Relaxed structures from a DFT study of Ge on Rh's site at the intrinsic stacking fault on (111) in Rh (Fm-3m)

They can include metastable forms and reference structures, such as a clean host or a free molecule. Learned potentials proposed many of the starting structures, and made any amorphous part.

A guest at one site (GeRh131), relaxed in r2SCAN:
132
Lattice="8.0634 -4.6554 0 0 9.3109 0 0 0 24.1441" pbc="T T T"
Rh 4.032 -2.327 -0.001
Rh 6.719 -2.328 -0.002
Rh 0 0 -0.002
Rh 2.688 0 -0.002
Rh 5.375 -0.001 -0.001
Rh 1.344 2.328 -0.002
Rh 4.032 2.328 -0.002
Rh 6.719 2.328 -0.001
Rh 0.001 4.655 -0.001
Rh 2.687 4.655 -0.001
Rh 5.376 4.655 -0.001
Rh 1.344 6.983 -0.002
Rh 5.375 -3.103 2.191
Rh 1.344 -0.776 2.193
Rh 4.034 -0.777 2.195
Rh 6.719 -0.776 2.191
Rh 0 1.552 2.193
Rh 2.688 1.552 2.193
Rh 5.376 1.553 2.191
Rh 1.344 3.882 2.195
Rh 4.033 3.879 2.191
Rh 6.717 3.878 2.195
Rh 0.001 6.207 2.191
Rh 2.687 6.207 2.191
Rh 6.72 -3.881 4.384
Rh 2.689 -1.551 4.384
Rh 5.379 -1.554 4.39
Rh 1.344 0.776 4.393
Rh 4.031 0.775 4.384
Rh 6.72 0.776 4.385
Rh 0.001 3.104 4.384
Rh 2.687 3.104 4.384
Rh 5.372 3.102 4.39
Rh 1.344 5.435 4.39
Rh 4.032 5.431 4.385
Rh -0.001 7.76 4.384
Rh 6.714 -2.324 6.575
Rh 0.001 0 6.586
Rh 2.687 0 6.586
Rh 5.374 0.002 6.584
Rh 8.062 -0.002 6.584
Rh 1.344 2.327 6.586
Rh 4.037 2.331 6.575
Rh 6.722 2.328 6.584
Rh 2.689 4.653 6.584
Rh 5.377 4.658 6.584
Rh 1.344 6.977 6.575
Rh 4.029 6.983 6.584
Rh 5.377 -3.101 8.777
Rh 1.344 -0.771 8.782
Rh 4.034 -0.777 8.771
Rh 6.718 -0.778 8.777
Rh 0.004 1.549 8.782
Rh 2.684 1.549 8.782
Rh 5.374 1.554 8.777
Rh 1.344 3.882 8.771
Rh 4.033 3.877 8.777
Rh 6.717 3.878 8.771
Rh 0.003 6.207 8.777
Rh 2.685 6.207 8.777
Rh 5.379 -1.554 10.968
Rh 2.693 -1.542 10.965
Ge 1.344 0.776 10.981
Rh 4.026 0.766 10.965
Rh 6.72 0.776 10.968
Rh 0.012 3.103 10.965
Rh 2.676 3.103 10.965
Rh 5.372 3.101 10.968
Rh 8.058 3.114 10.965
Rh 1.344 5.436 10.968
Rh 4.032 5.431 10.968
Rh 6.726 5.422 10.965
Rh 5.379 -3.103 13.176
Rh 8.062 -3.103 13.16
Rh 4.039 -0.78 13.183
Rh 6.721 -0.779 13.176
Rh 2.689 1.553 13.16
Rh 5.372 1.552 13.176
Rh 1.344 3.888 13.183
Rh 4.03 3.877 13.176
Rh 6.712 3.875 13.183
Rh 0.002 6.21 13.176
Rh 2.686 6.21 13.176
Rh 1.344 8.533 13.16
Rh 6.721 -3.881 15.366
Rh 5.377 -1.553 15.369
Rh 2.688 -1.549 15.366
Rh 1.344 0.776 15.356
Rh 4.03 0.774 15.366
Rh 6.72 0.776 15.366
Rh 0.002 3.103 15.366
Rh 2.686 3.103 15.366
Rh 5.374 3.103 15.369
Rh 1.344 5.433 15.369
Rh 4.032 5.431 15.366
Rh 0 7.761 15.366
Rh 4.031 -2.327 17.556
Rh 6.719 -2.327 17.558
Rh 0.002 0.001 17.556
Rh 2.686 0.001 17.556
Rh 5.375 0 17.556
Rh 1.344 2.326 17.556
Rh 4.032 2.328 17.558
Rh 6.72 2.328 17.556
Rh 0 4.655 17.556
Rh 2.687 4.655 17.556
Rh 5.377 4.656 17.556
Rh 1.344 6.982 17.558
Rh 5.375 -3.103 19.753
Rh 1.344 -0.776 19.755
Rh 4.032 -0.776 19.754
Rh 6.719 -0.775 19.753
Rh 0 1.552 19.755
Rh 2.687 1.552 19.755
Rh 5.376 1.552 19.753
Rh 1.344 3.88 19.754
Rh 4.032 3.88 19.753
Rh 6.719 3.879 19.754
Rh 0 6.207 19.753
Rh 2.688 6.207 19.753
Rh 6.719 -3.879 21.948
Rh 2.688 -1.552 21.948
Rh 5.375 -1.551 21.948
Rh 1.344 0.776 21.949
Rh 4.032 0.776 21.948
Rh 6.72 0.776 21.948
Rh 0 3.104 21.948
Rh 2.688 3.104 21.948
Rh 5.377 3.104 21.948
Rh 1.344 5.43 21.948
Rh 4.032 5.431 21.948
Rh 0 7.759 21.948

A guest at one site (GeRh131), relaxed in r2SCAN:
132
Lattice="8.0634 -4.6554 0 0 9.3109 0 0 0 24.1441" pbc="T T T"
Rh 2.688 0.001 -0.002
Rh 5.377 -0.001 0
Rh 1.344 2.327 -0.002
Rh 4.031 2.327 -0.002
Rh 2.688 4.657 0
Rh 8.062 4.654 0
Rh 5.376 -3.104 2.192
Rh 1.343 -0.776 2.189
Rh 4.033 -0.776 2.189
Rh 6.723 -0.778 2.197
Rh -0.001 1.551 2.189
Rh 2.688 1.552 2.194
Rh 5.376 1.551 2.189
Rh 1.344 3.881 2.189
Rh 4.031 3.881 2.189
Rh 6.716 3.878 2.197
Rh 0 6.207 2.192
Rh 2.688 6.211 2.197
Rh 6.723 -3.876 4.388
Rh 5.371 -1.551 4.388
Rh 8.06 -1.55 4.378
Rh 1.346 0.777 4.384
Rh 4.03 0.777 4.384
Rh 6.717 0.779 4.388
Rh 2.688 3.102 4.384
Rh 5.379 3.106 4.378
Rh 1.342 5.427 4.388
Rh 4.033 5.427 4.388
Rh 0.004 7.76 4.388
Rh 2.688 7.755 4.378
Rh 6.718 -2.324 6.586
Rh 2.688 0.001 6.583
Rh 5.377 -0.001 6.583
Rh 8.059 0 6.586
Rh 1.345 2.327 6.583
Rh 4.031 2.327 6.583
Rh 6.721 2.332 6.586
Rh 2.688 4.657 6.583
Rh 5.38 4.655 6.586
Rh 8.062 4.655 6.583
Rh 1.346 6.98 6.586
Rh 4.029 6.98 6.586
Rh 5.376 -3.104 8.778
Rh 1.349 -0.767 8.776
Rh 4.026 -0.767 8.776
Rh 6.721 -0.777 8.779
Rh 0.01 1.552 8.776
Ge 2.688 1.552 8.775
Rh 5.366 1.552 8.776
Rh 1.349 3.871 8.776
Rh 4.027 3.871 8.776
Rh 6.718 3.879 8.779
Rh 0 6.207 8.778
Rh 2.688 6.209 8.779
Rh 5.377 -1.549 10.966
Rh 8.059 -1.549 10.97
Rh 1.349 0.779 10.958
Rh 4.027 0.779 10.958
Rh 6.718 0.774 10.966
Rh 2.688 3.098 10.958
Rh 5.38 3.106 10.97
Rh 8.063 3.106 10.966
Rh 1.347 5.431 10.966
Rh 4.029 5.431 10.966
Rh 6.722 5.429 10.966
Rh 2.688 7.754 10.97
Rh 5.376 -3.104 13.176
Rh 1.344 -0.776 13.177
Rh 4.031 -0.776 13.177
Rh 6.718 -0.775 13.179
Rh 0 1.552 13.177
Rh 2.688 1.552 13.169
Rh 5.376 1.552 13.177
Rh 1.344 3.879 13.177
Rh 4.032 3.879 13.177
Rh 6.721 3.88 13.179
Rh 0 6.207 13.176
Rh 2.688 6.206 13.179
Rh 6.72 -3.878 15.365
Rh 2.688 -1.552 15.37
Rh 5.374 -1.552 15.365
Rh 1.344 0.776 15.364
Rh 4.032 0.776 15.364
Rh 6.719 0.777 15.365
Rh 0 3.104 15.37
Rh 2.688 3.103 15.364
Rh 5.376 3.104 15.37
Rh 1.343 5.43 15.365
Rh 4.033 5.43 15.365
Rh 0.001 7.759 15.365
Rh 4.032 -2.327 17.557
Rh 6.72 -2.328 17.557
Rh 0.001 0 17.556
Rh 2.688 0.001 17.557
Rh 5.375 0 17.556
Rh 1.345 2.327 17.557
Rh 4.031 2.327 17.557
Rh 6.719 2.327 17.557
Rh 0.001 4.655 17.557
Rh 2.688 4.655 17.556
Rh 5.375 4.655 17.557
Rh 1.344 6.984 17.557
Rh 5.376 -3.104 19.754
Rh 1.344 -0.777 19.754
Rh 4.032 -0.777 19.754
Rh 6.719 -0.775 19.755
Rh -0.001 1.552 19.754
Rh 2.688 1.552 19.754
Rh 5.376 1.552 19.754
Rh 1.343 3.88 19.754
Rh 4.032 3.88 19.754
Rh 6.72 3.88 19.755
Rh 0 6.207 19.754
Rh 2.688 6.206 19.755
Rh 6.72 -3.88 21.949
Rh 2.688 -1.552 21.949
Rh 5.375 -1.551 21.949
Rh 1.344 0.776 21.947
Rh 4.031 0.776 21.947
Rh 6.719 0.776 21.949
Rh 0 3.104 21.949
Rh 2.688 3.103 21.947
Rh 5.375 3.104 21.949
Rh 1.344 5.431 21.949
Rh 4.031 5.431 21.949
Rh 0 7.76 21.949
Rh 4.031 -2.328 24.142
Rh 6.72 -2.327 24.142
Rh 6.719 2.328 24.142
Rh 0 4.655 24.142
Rh 5.376 4.655 24.142
Rh 1.344 6.983 24.142

A guest at one site (GeRh131), relaxed in r2SCAN:
132
Lattice="8.0634 -4.6554 0 0 9.3109 0 0 0 24.1441" pbc="T T T"
Rh 4.035 -2.33 0.003
Rh 0 0 0.001
Rh 4.028 2.326 0.003
Rh 0 4.659 0.003
Rh 5.372 -3.102 2.185
Rh 1.343 -0.775 2.189
Rh 4.029 -0.772 2.193
Rh 6.717 -0.78 2.193
Rh 0 1.55 2.189
Rh 2.691 1.554 2.185
Rh 5.381 1.552 2.193
Rh 1.346 3.875 2.193
Rh 4.035 3.884 2.193
Rh 6.721 3.88 2.189
Rh 0 6.203 2.185
Rh 2.683 6.208 2.193
Rh 6.722 -3.881 4.385
Rh 2.689 -1.553 4.385
Rh 5.371 -1.553 4.388
Rh 1.341 0.774 4.385
Rh 4.033 0.781 4.388
Rh 6.723 0.772 4.388
Rh 0 3.105 4.385
Rh 2.693 3.102 4.388
Rh 5.374 3.103 4.385
Rh 1.341 5.428 4.388
Rh 4.03 5.436 4.388
Rh 0 7.762 4.385
Rh 4.031 -2.327 6.584
Rh 6.723 -2.334 6.584
Ge 0 0 6.579
Rh 2.68 0 6.584
Rh 5.376 0 6.584
Rh 1.34 2.321 6.584
Rh 4.032 2.328 6.584
Rh 6.724 2.334 6.584
Rh 0 4.655 6.584
Rh 2.688 4.655 6.584
Rh 5.383 4.656 6.584
Rh 1.34 6.99 6.584
Rh 5.374 -3.102 8.776
Rh 1.338 -0.772 8.775
Rh 4.032 -0.781 8.774
Rh 6.723 -0.773 8.774
Rh 0 1.545 8.775
Rh 2.69 1.553 8.776
Rh 5.371 1.554 8.774
Rh 1.34 3.882 8.774
Rh 4.031 3.875 8.774
Rh 6.726 3.883 8.775
Rh 0 6.205 8.776
Rh 2.692 6.209 8.774
Rh 6.72 -3.88 10.97
Rh 2.689 -1.552 10.974
Rh 5.379 -1.552 10.964
Rh 1.344 0.776 10.97
Rh 4.03 0.774 10.964
Rh 6.718 0.779 10.964
Rh 0 3.105 10.974
Rh 2.685 3.103 10.964
Rh 5.375 3.103 10.974
Rh 1.345 5.434 10.964
Rh 4.033 5.429 10.964
Rh 0 7.759 10.97
Rh 5.373 -3.102 13.179
Rh 1.345 -0.776 13.177
Rh 4.03 -0.776 13.175
Rh 6.721 -0.777 13.175
Rh 0 1.553 13.177
Rh 2.69 1.553 13.179
Rh 5.376 1.553 13.175
Rh 1.343 3.878 13.175
Rh 4.033 3.879 13.175
Rh 6.719 3.879 13.177
Rh 0 6.204 13.179
Rh 2.687 6.209 13.175
Rh 6.719 -3.879 15.365
Rh 2.689 -1.552 15.366
Rh 5.376 -1.551 15.365
Rh 1.344 0.776 15.365
Rh 4.032 0.775 15.365
Rh 6.719 0.776 15.365
Rh 0 3.105 15.366
Rh 2.687 3.104 15.365
Rh 5.375 3.103 15.366
Rh 1.345 5.432 15.365
Rh 4.032 5.431 15.365
Rh 0 7.759 15.365
Rh 4.032 -2.328 17.558
Rh 6.72 -2.328 17.557
Rh 0 0 17.557
Rh 2.687 0 17.557
Rh 5.376 0 17.557
Rh 1.344 2.327 17.557
Rh 4.032 2.328 17.558
Rh 6.72 2.328 17.557
Rh 0 4.655 17.558
Rh 2.688 4.655 17.557
Rh 5.376 4.656 17.557
Rh 1.343 6.983 17.557
Rh 5.375 -3.104 19.755
Rh 1.344 -0.776 19.753
Rh 4.032 -0.776 19.755
Rh 6.72 -0.776 19.755
Rh 0 1.552 19.753
Rh 2.688 1.552 19.755
Rh 5.375 1.552 19.755
Rh 1.344 3.88 19.755
Rh 4.032 3.879 19.755
Rh 6.719 3.879 19.753
Rh 0 6.207 19.755
Rh 2.688 6.207 19.755
Rh 6.72 -3.88 21.948
Rh 5.375 -1.552 21.948
Rh 1.343 0.776 21.948
Rh 4.032 0.777 21.948
Rh 6.72 0.775 21.948
Rh 2.689 3.104 21.948
Rh 1.343 5.431 21.948
Rh 4.031 5.432 21.948
Rh 0 7.76 21.948
Rh 2.689 -1.552 21.95
Rh 0 3.105 21.95
Rh 5.375 3.103 21.95
Rh 6.72 -2.327 24.139
Rh 2.688 -0.001 24.139
Rh 5.376 0 24.141
Rh 1.344 2.328 24.139
Rh 6.719 2.328 24.139
Rh 2.688 4.655 24.141
Rh 5.375 4.655 24.139
Rh 1.345 6.983 24.139

A guest at one site (GeRh131), relaxed in r2SCAN:
132
Lattice="8.0634 -4.6554 0 0 9.3109 0 0 0 24.1441" pbc="T T T"
Rh 6.718 -2.323 -0.001
Rh 2.688 0.004 -0.002
Rh 5.377 -0.001 -0.002
Rh 8.059 -0.001 -0.001
Rh 1.347 2.326 -0.002
Rh 4.028 2.326 -0.002
Rh 6.721 2.332 -0.001
Rh 2.688 4.657 -0.002
Rh 5.38 4.654 -0.001
Rh 8.062 4.655 -0.002
Rh 1.347 6.98 -0.001
Rh 4.028 6.98 -0.001
Rh 5.376 -3.104 2.192
Rh 1.348 -0.768 2.192
Rh 4.027 -0.768 2.192
Rh 6.72 -0.776 2.192
Rh 0.009 1.552 2.192
Ge 2.688 1.552 2.193
Rh 5.367 1.552 2.192
Rh 1.348 3.872 2.192
Rh 4.027 3.872 2.192
Rh 6.719 3.879 2.192
Rh 0 6.207 2.192
Rh 2.688 6.207 2.192
Rh 5.381 -1.551 4.385
Rh 8.062 -1.551 4.387
Rh 1.347 0.778 4.388
Rh 4.029 0.778 4.388
Rh 6.721 0.771 4.385
Rh 2.688 3.1 4.388
Rh 5.377 3.104 4.387
Rh 8.058 3.105 4.385
Rh 1.347 5.435 4.385
Rh 4.028 5.435 4.385
Rh 6.718 5.426 4.385
Rh 2.688 7.757 4.387
Rh 4.034 -2.323 6.583
Rh 6.723 -2.332 6.583
Rh 2.688 0.001 6.586
Rh 5.379 -0.002 6.593
Rh 1.345 2.327 6.586
Rh 4.03 2.327 6.586
Rh 6.716 2.323 6.583
Rh 0.006 4.655 6.583
Rh 2.688 4.659 6.593
Rh 5.37 4.655 6.583
Rh 8.06 4.653 6.593
Rh 1.342 6.988 6.583
Rh 5.376 -3.104 8.777
Rh 1.344 -0.777 8.779
Rh 4.031 -0.777 8.779
Rh 6.717 -0.775 8.772
Rh -0.001 1.553 8.779
Rh 2.688 1.552 8.773
Rh 5.376 1.553 8.779
Rh 1.343 3.88 8.779
Rh 4.033 3.88 8.779
Rh 6.722 3.881 8.772
Rh 0 6.207 8.777
Rh 2.688 6.204 8.772
Rh 6.72 -3.88 10.967
Rh 2.688 -1.552 10.963
Rh 5.376 -1.552 10.967
Rh 1.344 0.776 10.965
Rh 4.031 0.776 10.965
Rh 6.719 0.776 10.967
Rh 0 3.104 10.963
Rh 2.688 3.103 10.965
Rh 5.376 3.104 10.963
Rh 1.344 5.431 10.967
Rh 4.032 5.431 10.967
Rh 0 7.759 10.967
Rh 5.376 -3.104 13.174
Rh 1.344 -0.776 13.176
Rh 4.032 -0.776 13.176
Rh 6.719 -0.776 13.177
Rh 0 1.552 13.176
Rh 2.688 1.552 13.173
Rh 5.376 1.552 13.176
Rh 1.344 3.88 13.176
Rh 4.031 3.88 13.176
Rh 6.72 3.88 13.177
Rh 0 6.207 13.174
Rh 2.688 6.207 13.177
Rh 6.719 -3.88 15.366
Rh 2.688 -1.552 15.365
Rh 5.376 -1.552 15.366
Rh 1.344 0.776 15.363
Rh 4.032 0.776 15.363
Rh 6.72 0.776 15.366
Rh 0 3.104 15.365
Rh 2.688 3.103 15.363
Rh 5.376 3.104 15.365
Rh 1.344 5.432 15.366
Rh 4.032 5.432 15.366
Rh 0 7.759 15.366
Rh 4.031 -2.328 17.556
Rh 6.72 -2.327 17.556
Rh 0 0 17.559
Rh 2.688 0 17.556
Rh 5.376 0 17.559
Rh 1.344 2.327 17.556
Rh 4.031 2.327 17.556
Rh 6.719 2.328 17.556
Rh 0 4.655 17.556
Rh 2.688 4.656 17.559
Rh 5.376 4.655 17.556
Rh 1.344 6.983 17.556
Rh 5.376 -3.104 19.753
Rh 1.343 -0.776 19.751
Rh 4.032 -0.776 19.751
Rh 6.722 -0.778 19.758
Rh -0.001 1.551 19.751
Rh 2.688 1.552 19.756
Rh 5.376 1.551 19.751
Rh 1.344 3.88 19.751
Rh 4.032 3.88 19.751
Rh 6.717 3.878 19.758
Rh 0 6.207 19.753
Rh 2.688 6.211 19.758
Rh 6.723 -3.876 21.949
Rh 5.371 -1.551 21.949
Rh 8.059 -1.549 21.94
Rh 1.346 0.777 21.946
Rh 4.03 0.777 21.946
Rh 6.716 0.78 21.949
Rh 2.688 3.101 21.946
Rh 5.38 3.106 21.94
Rh 1.342 5.427 21.949
Rh 4.033 5.427 21.949
Rh 0.005 7.76 21.949
Rh 2.688 7.754 21.94

A guest at one site (GeRh131), relaxed in r2SCAN:
132
Lattice="8.0634 -4.6554 0 0 9.3109 0 0 0 24.1441" pbc="T T T"
Rh 4.032 -2.328 -0.002
Rh 6.723 -2.334 -0.002
Ge 0 0 -0.002
Rh 2.68 0 -0.002
Rh 5.376 0 -0.002
Rh 1.34 2.321 -0.002
Rh 4.032 2.328 -0.002
Rh 6.723 2.334 -0.002
Rh 0 4.655 -0.002
Rh 2.688 4.655 -0.002
Rh 5.383 4.655 -0.002
Rh 1.34 6.99 -0.002
Rh 5.374 -3.103 2.193
Rh 1.34 -0.774 2.194
Rh 4.032 -0.781 2.191
Rh 6.723 -0.773 2.191
Rh 0 1.548 2.194
Rh 2.689 1.552 2.193
Rh 5.371 1.554 2.191
Rh 1.34 3.883 2.191
Rh 4.031 3.875 2.191
Rh 6.723 3.882 2.194
Rh 0 6.206 2.193
Rh 2.692 6.209 2.191
Rh 6.721 -3.88 4.389
Rh 2.693 -1.555 4.395
Rh 5.381 -1.553 4.386
Rh 1.342 0.775 4.389
Rh 4.028 0.772 4.386
Rh 6.718 0.781 4.386
Rh 0 3.11 4.395
Rh 2.682 3.103 4.386
Rh 5.37 3.101 4.395
Rh 1.346 5.436 4.386
Rh 4.035 5.427 4.386
Rh 0 7.761 4.389
Rh 4.028 -2.326 6.58
Rh 6.719 -2.328 6.588
Rh 0 0 6.581
Rh 2.688 0.001 6.588
Rh 5.376 0 6.585
Rh 1.345 2.328 6.588
Rh 4.035 2.33 6.58
Rh 6.72 2.327 6.588
Rh 0 4.652 6.58
Rh 2.688 4.655 6.585
Rh 5.375 4.656 6.588
Rh 1.343 6.983 6.588
Rh 5.373 -3.102 8.774
Rh 1.343 -0.776 8.776
Rh 4.032 -0.776 8.777
Rh 6.72 -0.776 8.777
Rh 0 1.551 8.776
Rh 2.69 1.553 8.774
Rh 5.375 1.552 8.777
Rh 1.344 3.88 8.777
Rh 4.032 3.879 8.777
Rh 6.72 3.88 8.776
Rh 0 6.204 8.774
Rh 2.688 6.207 8.777
Rh 6.72 -3.88 10.966
Rh 2.687 -1.551 10.965
Rh 5.375 -1.553 10.965
Rh 1.343 0.776 10.966
Rh 4.031 0.776 10.965
Rh 6.72 0.776 10.965
Rh 0 3.103 10.965
Rh 2.688 3.103 10.965
Rh 5.376 3.104 10.965
Rh 1.343 5.432 10.965
Rh 4.032 5.432 10.965
Rh 0 7.76 10.966
Rh 5.376 -3.104 13.176
Rh 1.343 -0.776 13.175
Rh 4.031 -0.776 13.176
Rh 6.72 -0.776 13.176
Rh 0 1.551 13.175
Rh 2.687 1.551 13.176
Rh 5.375 1.553 13.176
Rh 1.343 3.879 13.176
Rh 4.032 3.879 13.176
Rh 6.72 3.88 13.175
Rh 0 6.208 13.176
Rh 2.688 6.208 13.176
Rh 6.72 -3.88 15.365
Rh 2.69 -1.553 15.367
Rh 5.375 -1.552 15.364
Rh 1.343 0.776 15.365
Rh 4.032 0.776 15.364
Rh 6.72 0.776 15.364
Rh 0 3.106 15.367
Rh 2.688 3.104 15.364
Rh 5.373 3.102 15.367
Rh 1.344 5.431 15.364
Rh 4.032 5.432 15.364
Rh 0 7.76 15.365
Rh 4.035 -2.33 17.561
Rh 6.72 -2.327 17.553
Rh 0 0 17.559
Rh 2.688 -0.001 17.553
Rh 5.376 0 17.555
Rh 1.343 2.328 17.553
Rh 4.028 2.326 17.561
Rh 6.719 2.328 17.553
Rh 0 4.659 17.561
Rh 2.688 4.655 17.555
Rh 5.375 4.655 17.553
Rh 1.345 6.983 17.553
Rh 5.37 -3.101 19.746
Rh 2.693 1.555 19.746
Rh 0 6.201 19.746
Rh 1.342 -0.775 19.751
Rh 4.028 -0.772 19.755
Rh 6.718 -0.781 19.755
Rh 0 1.55 19.751
Rh 5.381 1.553 19.755
Rh 1.346 3.874 19.755
Rh 4.035 3.884 19.755
Rh 6.721 3.88 19.751
Rh 2.682 6.208 19.755
Rh 6.723 -3.882 21.947
Rh 2.689 -1.552 21.948
Rh 5.371 -1.554 21.95
Rh 1.34 0.774 21.947
Rh 4.032 0.781 21.95
Rh 6.723 0.773 21.95
Rh 0 3.105 21.948
Rh 2.692 3.102 21.95
Rh 5.374 3.103 21.948
Rh 1.34 5.428 21.95
Rh 4.031 5.436 21.95
Rh 0 7.763 21.947
